Relaxed structures from a DFT study of SiMe3(NHSiMe3) adsorbed on amorphous SiO2 with 4.1 OH per nm²

They can include metastable forms and reference structures, such as a clean host or a free molecule. Learned potentials proposed many of the starting structures, and made any amorphous part.

A slab (C6H31NO60Si31), relaxed in r2SCAN+rVV10 with the first 34 atoms held:
129
Lattice="12.0481 0 0 -0.1842 12.0409 0 0 0 35" pbc="T T F"
H 6.495 8.504 5
H 1.397 2.37 5.221
H 5.891 4.253 5.189
H 11.44 11.547 5.236
O 0.269 11.591 5.618
O 0.771 2.226 5.933
O 8.161 3.645 6.092
H 10.633 4.226 6.212
Si 6.606 3.958 6.436
Si 6.571 8.685 6.449
Si 0.771 0.764 6.654
O 7.192 10.182 6.744
H 2.94 4.14 6.884
Si 9.444 3.98 7.027
O 5.941 2.668 7.147
O 7.549 7.546 7.092
O 5.076 8.57 7.086
O 2.237 0.405 7.21
O 6.488 5.182 7.481
O 9.145 0.083 7.704
O 11.695 0.874 7.784
O 9.067 5.368 7.81
O 3.884 10.753 7.875
O 9.703 2.679 7.951
Si 7.654 6.183 7.968
Si 7.948 10.878 8
Si 3.326 0.06 8.346
Si 10.2 1.178 8.301
Si 4.285 9.267 8.312
O 8.806 9.659 8.647
O 2.967 8.441 8.835
O 6.863 11.426 9.101
O 5.329 9.28 9.562
O 2.308 11.819 9.685
Si 3.02 4.297 8.326
O 3.025 5.893 8.453
O 4.472 1.162 8.659
Si 5.367 2.513 8.668
O 4.384 3.744 8.99
O 1.803 3.596 9.139
O 7.319 6.42 9.534
Si 2.852 7.018 9.567
O 6.531 2.615 9.807
O 10.352 1.102 9.904
Si 9.193 9.471 10.216
O 1.403 6.777 10.259
O 11.725 3.292 10.538
O 10.675 10.001 10.506
O 4.132 7.028 10.576
Si 1.294 3.316 10.652
O 8.999 7.959 10.713
Si 7.104 11.492 10.704
O 9.038 3.182 10.78
Si 10.453 2.375 10.911
Si 4.962 8.398 10.911
O 7.969 0.859 11.044
Si 7.606 2.432 11.011
Si 7.657 7.077 10.966
Si 2.005 0.282 11.139
O 8.172 10.357 11.105
O 1.935 1.915 11.197
O 0.33 11.781 11.38
O 6.407 7.989 11.494
O 1.703 4.573 11.627
Si 1.179 6.121 11.732
O 5.859 11.327 11.723
O 3.973 9.259 11.85
Si 11.417 10.576 11.819
O 7.951 6.036 12.157
O 2.761 11.623 12.266
O 10.739 1.845 12.404
O 11.729 6.13 12.352
O 0.207 9.319 12.387
O 7.115 2.759 12.517
O 1.97 7.19 12.683
O 10.351 11.235 12.883
Si 3.368 10.277 12.954
Si 1.169 8.448 13.367
H 7.984 10.34 13.398
Si 5.952 11.273 13.375
Si 10.305 0.716 13.465
H 2.449 3.04 13.496
Si 8.284 6.412 13.719
O 9.736 7.158 13.742
O 8.766 1.002 13.84
O 7.133 10.252 13.842
Si 7.371 1.869 13.88
Si 11.227 6.556 13.867
O 2.278 9.5 13.879
O 4.567 10.685 13.938
O 6.242 0.72 13.955
H 4.02 2.748 14.241
H 7.026 8.248 14.153
C 2.94 2.675 14.398
O 7.144 7.318 14.394
O 0.176 7.734 14.433
H 2.701 1.614 14.51
O 8.431 5.039 14.58
O 11.281 0.926 14.753
O 11.139 5.286 14.845
H 2.419 5.857 14.771
H 9.357 4.882 14.854
H 7.562 3.698 15.083
O 7.227 2.782 15.18
H 11.856 4.68 15.233
H 11.335 0.208 15.387
H 0.349 2.688 15.497
C 2.827 5.459 15.702
H 3.908 5.618 15.672
Si 2.434 3.648 15.901
N 0.675 3.473 16.062
H 9.755 2.793 16.465
H 2.425 6.056 16.523
H 9.668 4.477 16.998
H 4.443 3.11 17.184
C 10.027 3.483 17.269
C 3.373 2.975 17.371
H 3.2 1.905 17.503
Si 11.863 3.479 17.604
H 0.077 5.916 17.913
H 12.03 1.044 18.063
H 9.473 3.169 18.157
H 3.138 3.476 18.311
C 0.306 5.032 18.513
C 0.21 1.958 18.619
H 1.369 5.061 18.762
H 1.257 1.91 18.918
H 11.796 5.113 19.449
H 11.65 1.942 19.527

A slab (C6H31NO60Si31), relaxed in r2SCAN+rVV10 with the first 34 atoms held:
129
Lattice="12.0481 0 0 -0.1842 12.0409 0 0 0 35" pbc="T T F"
H 6.495 8.504 5
H 1.397 2.37 5.221
H 5.891 4.253 5.189
H 11.44 11.547 5.236
O 0.269 11.591 5.618
O 0.771 2.226 5.933
O 8.161 3.645 6.092
H 10.633 4.226 6.212
Si 6.606 3.958 6.436
Si 6.571 8.685 6.449
Si 0.771 0.764 6.654
O 7.192 10.182 6.744
H 2.94 4.14 6.884
Si 9.444 3.98 7.027
O 5.941 2.668 7.147
O 7.549 7.546 7.092
O 5.076 8.57 7.086
O 2.237 0.405 7.21
O 6.488 5.182 7.481
O 9.145 0.083 7.704
O 11.695 0.874 7.784
O 9.067 5.368 7.81
O 3.884 10.753 7.875
O 9.703 2.679 7.951
Si 7.654 6.183 7.968
Si 7.948 10.878 8
Si 3.326 0.06 8.346
Si 10.2 1.178 8.301
Si 4.285 9.267 8.312
O 8.806 9.659 8.647
O 2.967 8.441 8.835
O 6.863 11.426 9.101
O 5.329 9.28 9.562
O 2.308 11.819 9.685
Si 3.015 4.295 8.331
O 3.005 5.891 8.463
O 4.47 1.166 8.662
Si 5.366 2.517 8.668
O 4.385 3.749 8.988
O 1.81 3.591 9.16
O 7.32 6.418 9.536
Si 2.849 7.021 9.575
O 6.534 2.629 9.803
O 10.355 1.089 9.901
Si 9.197 9.472 10.215
O 1.408 6.789 10.289
O 10.684 9.997 10.496
O 11.735 3.266 10.558
O 4.134 7.03 10.577
Si 1.301 3.311 10.674
O 9.001 7.958 10.712
Si 7.11 11.489 10.705
O 9.054 3.177 10.772
Si 10.458 2.351 10.921
Si 4.963 8.401 10.911
O 7.966 0.863 11.025
Si 7.618 2.436 10.998
Si 7.655 7.081 10.965
Si 2.016 0.286 11.14
O 8.182 10.362 11.104
O 1.961 1.919 11.228
O 0.339 11.791 11.371
O 6.409 7.999 11.49
O 1.686 4.574 11.651
O 5.869 11.326 11.731
Si 1.177 6.124 11.756
Si 11.434 10.576 11.803
O 3.971 9.256 11.853
O 7.935 6.048 12.17
O 0.25 9.319 12.34
O 2.769 11.625 12.267
O 10.728 1.811 12.41
O 11.715 6.153 12.363
O 7.144 2.761 12.51
O 1.969 7.178 12.725
H 4.22 4.075 12.896
O 10.394 11.217 12.888
Si 3.374 10.278 12.956
H 4.372 5.811 13.21
Si 1.175 8.464 13.364
Si 5.955 11.288 13.383
Si 10.303 0.685 13.493
H 5.711 4.722 13.564
C 4.624 4.817 13.59
H 8.03 10.469 13.619
Si 8.233 6.471 13.725
O 9.691 7.21 13.733
O 8.739 0.921 13.792
Si 11.183 6.631 13.845
O 6.222 0.745 13.949
Si 7.396 1.85 13.855
O 2.285 9.507 13.887
O 7.125 10.273 13.883
O 4.573 10.686 13.94
H 7.028 8.346 14.145
H 1.69 4.035 14.429
O 7.101 7.404 14.365
O 0.145 7.785 14.42
O 8.361 5.122 14.632
H 2.55 0.746 14.737
O 11.079 0.887 14.886
H 9.271 4.968 14.946
O 11.079 5.367 14.865
H 12.025 0.728 14.972
H 7.608 3.708 15.035
H 1.816 5.716 15.018
H 11.894 4.918 15.126
O 7.331 2.774 15.159
C 2.073 4.675 15.23
Si 3.953 4.57 15.315
H 1.424 1.887 15.499
C 2.148 1.091 15.693
H 5.369 2.806 15.81
N 4.381 3.015 15.921
H 4.3 6.932 16.009
H 1.645 0.259 16.195
H 1.612 4.392 16.181
H 4.944 11.993 16.316
C 4.56 5.95 16.415
H 5.649 5.923 16.505
Si 3.526 1.785 16.775
C 4.73 0.431 17.211
H 4.139 5.871 17.42
H 5.572 0.829 17.783
H 4.067 11.7 17.817
H 2.034 3.258 18.148
C 2.729 2.437 18.339
H 2.17 1.65 18.851
H 3.49 2.808 19.029

A slab (C6H31NO60Si31), relaxed in r2SCAN+rVV10 with the first 34 atoms held:
129
Lattice="12.0481 0 0 -0.1842 12.0409 0 0 0 35" pbc="T T F"
H 6.495 8.504 5
H 1.397 2.37 5.221
H 5.891 4.253 5.189
H 11.44 11.547 5.236
O 0.269 11.591 5.618
O 0.771 2.226 5.933
O 8.161 3.645 6.092
H 10.633 4.226 6.212
Si 6.606 3.958 6.436
Si 6.571 8.685 6.449
Si 0.771 0.764 6.654
O 7.192 10.182 6.744
H 2.94 4.14 6.884
Si 9.444 3.98 7.027
O 5.941 2.668 7.147
O 7.549 7.546 7.092
O 5.076 8.57 7.086
O 2.237 0.405 7.21
O 6.488 5.182 7.481
O 9.145 0.083 7.704
O 11.695 0.874 7.784
O 9.067 5.368 7.81
O 3.884 10.753 7.875
O 9.703 2.679 7.951
Si 7.654 6.183 7.968
Si 7.948 10.878 8
Si 3.326 0.06 8.346
Si 10.2 1.178 8.301
Si 4.285 9.267 8.312
O 8.806 9.659 8.647
O 2.967 8.441 8.835
O 6.863 11.426 9.101
O 5.329 9.28 9.562
O 2.308 11.819 9.685
Si 3.02 4.297 8.326
O 3.026 5.893 8.452
O 4.472 1.162 8.659
Si 5.366 2.513 8.668
O 4.384 3.743 8.99
O 1.803 3.599 9.141
O 7.319 6.42 9.534
Si 2.853 7.017 9.567
O 6.532 2.615 9.805
O 10.354 1.102 9.904
Si 9.193 9.471 10.216
O 1.405 6.772 10.261
O 11.727 3.291 10.542
O 10.676 9.999 10.507
O 4.133 7.028 10.576
Si 1.296 3.315 10.654
O 8.999 7.959 10.713
Si 7.104 11.492 10.704
O 9.039 3.182 10.781
Si 10.454 2.374 10.912
Si 4.962 8.398 10.911
O 7.969 0.86 11.043
Si 7.607 2.433 11.01
Si 7.657 7.077 10.966
Si 2.006 0.279 11.139
O 8.173 10.358 11.105
O 1.935 1.912 11.194
O 0.332 11.777 11.384
O 6.407 7.991 11.494
O 1.708 4.568 11.633
Si 1.182 6.117 11.735
O 5.859 11.327 11.723
Si 11.417 10.573 11.822
O 3.973 9.257 11.851
O 7.951 6.038 12.158
O 2.762 11.621 12.265
O 10.738 1.842 12.406
O 11.733 6.123 12.358
O 0.203 9.314 12.394
O 7.113 2.76 12.515
O 1.972 7.189 12.684
O 10.351 11.232 12.886
Si 3.368 10.275 12.955
Si 1.169 8.443 13.371
H 7.985 10.344 13.397
Si 5.951 11.274 13.375
Si 10.3 0.713 13.465
H 2.204 2.805 13.562
Si 8.284 6.417 13.719
O 9.739 7.157 13.741
O 8.761 1.001 13.835
O 7.134 10.256 13.844
Si 7.368 1.87 13.877
Si 11.228 6.55 13.871
O 2.277 9.499 13.88
O 4.567 10.683 13.939
O 6.236 0.722 13.953
H 7.031 8.259 14.149
H 3.823 2.537 14.208
C 2.757 2.488 14.446
O 7.148 7.329 14.392
O 0.18 7.725 14.438
H 2.515 1.438 14.635
O 8.424 5.046 14.584
H 2.389 5.709 14.702
O 11.266 0.919 14.763
O 11.128 5.28 14.85
H 9.35 4.888 14.86
H 7.559 3.701 15.079
O 7.23 2.783 15.178
H 11.825 4.667 15.263
H 11.365 0.176 15.361
H 0.224 2.662 15.584
C 2.805 5.33 15.637
H 3.89 5.447 15.578
Si 2.347 3.546 15.92
N 0.588 3.448 16.126
H 2.444 5.973 16.443
H 9.656 2.854 16.603
H 9.633 4.568 17.038
H 4.367 2.984 17.178
C 3.297 2.897 17.393
C 9.962 3.58 17.363
H 3.087 1.84 17.573
Si 11.801 3.531 17.677
H 0.102 5.968 17.902
H 11.892 1.109 18.222
H 9.411 3.337 18.274
H 3.103 3.444 18.317
C 0.309 5.095 18.527
C 0.115 2.034 18.74
H 1.375 5.094 18.76
H 1.166 1.961 19.022
H 11.817 5.227 19.468
H 11.573 2.073 19.659

A slab (C6H31NO60Si31), relaxed in r2SCAN+rVV10 with the first 34 atoms held:
129
Lattice="12.0481 0 0 -0.1842 12.0409 0 0 0 35" pbc="T T F"
H 6.495 8.504 5
H 1.397 2.37 5.221
H 5.891 4.253 5.189
H 11.44 11.547 5.236
O 0.269 11.591 5.618
O 0.771 2.226 5.933
O 8.161 3.645 6.092
H 10.633 4.226 6.212
Si 6.606 3.958 6.436
Si 6.571 8.685 6.449
Si 0.771 0.764 6.654
O 7.192 10.182 6.744
H 2.94 4.14 6.884
Si 9.444 3.98 7.027
O 5.941 2.668 7.147
O 7.549 7.546 7.092
O 5.076 8.57 7.086
O 2.237 0.405 7.21
O 6.488 5.182 7.481
O 9.145 0.083 7.704
O 11.695 0.874 7.784
O 9.067 5.368 7.81
O 3.884 10.753 7.875
O 9.703 2.679 7.951
Si 7.654 6.183 7.968
Si 7.948 10.878 8
Si 3.326 0.06 8.346
Si 10.2 1.178 8.301
Si 4.285 9.267 8.312
O 8.806 9.659 8.647
O 2.967 8.441 8.835
O 6.863 11.426 9.101
O 5.329 9.28 9.562
O 2.308 11.819 9.685
Si 3.007 4.298 8.328
O 3.017 5.894 8.455
O 4.474 1.161 8.659
Si 5.362 2.515 8.668
O 4.37 3.739 8.99
O 1.782 3.614 9.142
O 7.336 6.423 9.541
Si 2.852 7.02 9.569
O 6.529 2.629 9.803
O 10.352 1.1 9.905
Si 9.206 9.479 10.211
O 1.405 6.792 10.27
O 10.691 10.02 10.464
O 11.725 3.278 10.582
O 4.136 7.025 10.575
Si 1.295 3.323 10.663
O 9.012 7.97 10.726
Si 7.108 11.488 10.704
O 9.039 3.177 10.793
Si 10.448 2.357 10.933
Si 4.965 8.396 10.909
O 7.954 0.863 11.04
Si 7.6 2.437 11.009
Si 7.671 7.084 10.972
Si 2.023 0.298 11.139
O 8.185 10.363 11.1
O 1.965 1.929 11.182
O 0.352 11.795 11.4
O 6.409 7.982 11.498
O 1.706 4.587 11.63
Si 1.187 6.135 11.743
O 5.871 11.303 11.728
O 3.969 9.259 11.839
Si 11.425 10.582 11.789
O 7.979 6.049 12.173
O 0.213 9.307 12.323
O 2.81 11.659 12.251
O 10.71 1.809 12.424
O 11.738 6.147 12.374
O 7.096 2.764 12.514
O 1.978 7.202 12.699
O 10.335 11.206 12.838
Si 3.383 10.298 12.934
Si 1.177 8.487 13.338
H 3.507 5.045 13.369
Si 5.961 11.259 13.38
Si 10.268 0.658 13.472
H 8.025 10.391 13.501
Si 8.307 6.397 13.736
O 8.721 0.969 13.809
H 2.603 2.694 13.795
O 9.766 7.108 13.818
O 2.263 9.557 13.843
O 6.203 0.718 13.941
Si 7.345 1.854 13.864
H 0.85 2.879 13.863
H 5.101 5.607 13.875
Si 11.283 6.59 13.894
O 7.144 10.252 13.868
O 4.583 10.651 13.938
H 4.639 3.929 14.143
C 4.264 4.956 14.147
H 7.064 8.242 14.178
H 1.59 1.328 14.268
C 1.708 2.41 14.351
O 7.172 7.309 14.417
O 0.185 7.81 14.427
O 8.437 5.008 14.586
O 11.167 0.658 14.81
O 11.37 5.333 14.921
H 9.308 4.883 14.989
H 7.52 3.678 15.076
O 7.22 2.754 15.179
H 0.211 5.118 15.276
H 11.155 1.421 15.393
H 4.134 7.863 15.501
H 2.397 7.588 15.69
Si 3.67 5.448 15.845
C 3.382 7.282 16.039
Si 1.871 2.916 16.135
N 2.123 4.652 16.186
H 4.174 1.997 16.318
H 11.468 3.103 16.645
H 2.974 0.859 16.915
C 3.251 1.917 16.898
H 5.349 3.947 16.948
H 5.874 5.629 16.896
H 1.732 5.047 17.038
C 0.289 2.617 17.103
C 5.01 4.977 17.064
H 3.453 7.565 17.093
H 0.082 1.551 17.221
H 3.473 2.224 17.922
H 0.375 3.027 18.113
H 4.689 5.119 18.099
